Relaxed structures: Fm-3m Ca(111) on Fm-3m CoSi2(111)

1 cell of Ca(111) on 1 of CoSi2(111), with [1-10] along [10-1]; the film is strained by −4.5% and −4.5% in the plane and +0.6% along its normal. The learned potential PET-MAD placed the film on the substrate, for up to three pairs of terminations. DFT then relaxed up to 6 Å on each side of the interface, with the rest of the substrate held and the rest of the film rigid, and the same atoms of each slab alone.

The interface (Ca4Co4Si8), relaxed in r2SCAN+rVV10:
16
Lattice="3.7533 0 0 -1.8766 3.2504 0 0 0 35.84" pbc="T T F"
Si -0.005 2.168 6.859
Co 1.873 3.248 7.476
Si 1.873 1.083 8.253
Si 3.75 0.001 9.776
Co 1.87 1.084 10.549
Si -0.003 2.168 11.316
Si 1.875 1.083 12.851
Co -0.001 2.168 13.611
Si -1.874 3.249 14.371
Si 0.008 2.163 15.873
Co -1.866 3.245 16.693
Si 1.886 1.08 17.265
Ca 0.009 2.168 19.25
Ca 1.88 1.408 22.585
Ca -0.006 0.386 25.816
Ca -0.008 2.561 28.998

The strained slab of Fm-3m Ca(111) alone (Ca4), relaxed in r2SCAN+rVV10:
4
Lattice="3.7533 0 0 -1.8766 3.2504 0 0 0 23.04" pbc="T T F"
Ca 0.013 2.532 6.738
Ca 1.886 1.472 9.9
Ca -0.001 0.399 13.12
Ca -0.003 2.574 16.302
